Relaxed structures: P6/mmm HfB2(0001) on Pm-3m ScPd3(111)

3 cells of HfB2(0001) on 1 of ScPd3(111), with [01-10] along [10-1]; the film is strained by +3.4% and +3.4% in the plane and −1.2% along its normal. The learned potential PET-MAD placed the film on the substrate, for up to three pairs of terminations. DFT then relaxed up to 6 Å on each side of the interface, with the rest of the substrate held and the rest of the film rigid, and the same atoms of each slab alone.

The interface (24 B, 12 Hf, 18 Pd and 6 Sc atoms), relaxed in r2SCAN+rVV10:
60
Lattice="5.6084 0 0 -2.8042 4.857 0 0 0 40.32" pbc="T T F"
Pd -0.003 1.642 7.342
Pd -1.388 4.039 7.342
Pd 1.379 4.04 7.344
Sc 2.801 1.623 7.417
Pd 1.398 0.812 9.604
Pd 4.206 0.811 9.604
Sc -0.006 3.239 9.575
Pd 2.8 3.243 9.605
Sc 0 0 11.882
Pd 2.804 0 11.882
Pd -1.402 2.429 11.882
Pd 1.402 2.429 11.882
Pd 0 1.619 14.171
Sc 2.804 1.619 14.171
Pd -1.402 4.048 14.171
Pd 1.402 4.048 14.171
Pd 1.433 0.819 16.461
Pd 4.175 0.822 16.459
Sc 0.002 3.213 16.45
Pd 2.804 3.21 16.454
Sc -0.003 0.033 18.415
Pd 1.463 2.392 18.921
Pd 4.145 2.4 18.923
Pd 0.003 4.778 18.876
Hf 2.811 1.2 21.188
Hf 0.01 2.807 21.184
Hf 2.813 4.378 21.283
B 0.942 1.178 22.864
B 4.684 1.181 22.864
B 1.873 2.795 22.874
B 3.751 2.791 22.875
B -0.921 4.419 22.867
B 0.939 4.416 22.867
Hf 2.812 1.177 24.587
Hf 0.009 2.796 24.588
Hf 2.813 4.417 24.582
B 0.943 1.177 26.287
B 4.682 1.177 26.287
B 1.877 2.796 26.287
B 3.747 2.796 26.287
B -0.927 4.415 26.287
B 0.943 4.415 26.287
Hf 2.812 1.177 28.005
Hf 0.008 2.796 28.005
Hf 2.812 4.415 28.005
B 0.943 1.176 29.701
B 4.682 1.176 29.7
B 1.878 2.795 29.7
B 3.748 2.795 29.701
B -0.926 4.414 29.7
B 0.943 4.414 29.701
Hf 2.811 1.175 31.438
Hf 0.007 2.794 31.438
Hf 2.811 4.413 31.438
B 0.945 1.174 32.98
B 4.684 1.177 32.984
B 1.88 2.796 32.984
B 3.749 2.793 32.98
B -0.924 4.415 32.984
B 0.945 4.412 32.98

The strained slab of P6/mmm HfB2(0001) alone (24 B and 12 Hf atoms), relaxed in r2SCAN+rVV10:
36
Lattice="5.6084 0 0 -2.8042 4.857 0 0 0 25.6" pbc="T T F"
Hf 2.815 1.178 6.934
Hf 0.011 2.797 6.934
Hf 2.815 4.416 6.934
B 0.945 1.177 8.57
B 4.685 1.179 8.57
B 1.881 2.798 8.57
B 3.749 2.796 8.57
B -0.923 4.417 8.57
B 0.945 4.415 8.57
Hf 2.815 1.178 10.286
Hf 0.011 2.797 10.286
Hf 2.815 4.416 10.286
B 0.946 1.178 11.99
B 4.685 1.178 11.99
B 1.881 2.797 11.99
B 3.75 2.797 11.99
B -0.924 4.416 11.99
B 0.946 4.416 11.99
Hf 2.815 1.178 13.707
Hf 0.011 2.797 13.707
Hf 2.815 4.416 13.707
B 0.947 1.177 15.403
B 4.686 1.177 15.403
B 1.881 2.796 15.403
B 3.751 2.796 15.403
B -0.923 4.415 15.403
B 0.947 4.415 15.403
Hf 2.815 1.176 17.14
Hf 0.01 2.795 17.14
Hf 2.815 4.414 17.14
B 0.948 1.175 18.683
B 4.687 1.178 18.686
B 1.883 2.797 18.686
B 3.753 2.794 18.683
B -0.921 4.416 18.686
B 0.948 4.413 18.683

The interface (24 B, 12 Hf, 18 Pd and 6 Sc atoms), relaxed in r2SCAN+rVV10:
60
Lattice="5.6084 0 0 -2.8042 4.857 0 0 0 38.4" pbc="T T F"
Pd -0.003 1.642 6.577
Pd -1.388 4.039 6.577
Pd 1.379 4.04 6.579
Sc 2.801 1.623 6.652
Pd 1.398 0.812 8.839
Pd 4.206 0.811 8.84
Sc -0.006 3.239 8.811
Pd 2.8 3.243 8.84
Sc 0 0 11.117
Pd 2.804 0 11.117
Pd -1.402 2.429 11.117
Pd 1.402 2.429 11.117
Pd 0 1.619 13.406
Sc 2.804 1.619 13.406
Pd -1.402 4.048 13.406
Pd 1.402 4.048 13.406
Sc 0.003 3.234 15.639
Pd 1.393 0.801 15.701
Pd 4.213 0.803 15.698
Pd 2.804 3.246 15.701
Pd 2.804 0.028 17.935
Pd 1.429 2.407 17.936
Pd 4.178 2.407 17.935
Sc 2.801 4.852 18.082
B -0.923 1.599 19.961
B 0.922 1.603 19.96
B -1.87 3.244 19.956
B 1.87 3.243 19.96
B -0.948 4.842 19.956
B 0.951 4.842 19.961
Hf 2.803 1.61 21.621
Hf 0.002 3.228 21.638
Hf 2.804 4.848 21.622
B 0.935 1.609 23.323
B 4.674 1.61 23.324
B 1.87 3.229 23.323
B 3.737 3.227 23.324
B -0.935 4.85 23.324
B 0.935 4.847 23.324
Hf 2.804 1.609 25.025
Hf 0 3.228 25.025
Hf 2.804 4.848 25.025
B 0.935 1.609 26.742
B 4.674 1.609 26.742
B 1.869 3.228 26.742
B 3.739 3.228 26.742
B -0.935 4.848 26.742
B 0.935 4.848 26.742
Hf 2.802 1.609 28.449
Hf -0.002 3.228 28.449
Hf 2.802 4.847 28.449
B 0.932 1.608 30.145
B 4.671 1.607 30.145
B 1.867 3.226 30.145
B 3.736 3.227 30.145
B -0.937 4.845 30.145
B 0.932 4.846 30.145
Hf 2.803 1.61 31.818
Hf -0.001 3.229 31.818
Hf 2.803 4.848 31.818

The strained slab of P6/mmm HfB2(0001) alone (24 B and 12 Hf atoms), relaxed in r2SCAN+rVV10:
36
Lattice="5.6084 0 0 -2.8042 4.857 0 0 0 25.6" pbc="T T F"
B 3.745 0.004 6.853
B 0.941 1.623 6.853
B 4.665 1.597 6.852
B -1.863 3.241 6.853
B 1.861 3.216 6.852
B -0.943 4.835 6.852
Hf 2.803 1.61 8.426
Hf -0.001 3.229 8.426
Hf 2.803 4.848 8.426
B 0.933 1.609 10.18
B 4.673 1.611 10.18
B 1.869 3.23 10.18
B 3.737 3.228 10.18
B -0.935 4.849 10.18
B 0.933 4.847 10.18
Hf 2.803 1.61 11.892
Hf -0.001 3.229 11.892
Hf 2.803 4.848 11.892
B 0.933 1.61 13.609
B 4.672 1.61 13.609
B 1.868 3.229 13.609
B 3.738 3.229 13.609
B -0.936 4.848 13.609
B 0.934 4.848 13.609
Hf 2.801 1.609 15.317
Hf -0.004 3.228 15.317
Hf 2.801 4.847 15.317
B 0.93 1.608 17.013
B 4.67 1.607 17.012
B 1.866 3.226 17.012
B 3.734 3.227 17.013
B -0.939 4.846 17.012
B 0.93 4.846 17.013
Hf 2.801 1.61 18.685
Hf -0.003 3.229 18.685
Hf 2.801 4.848 18.685
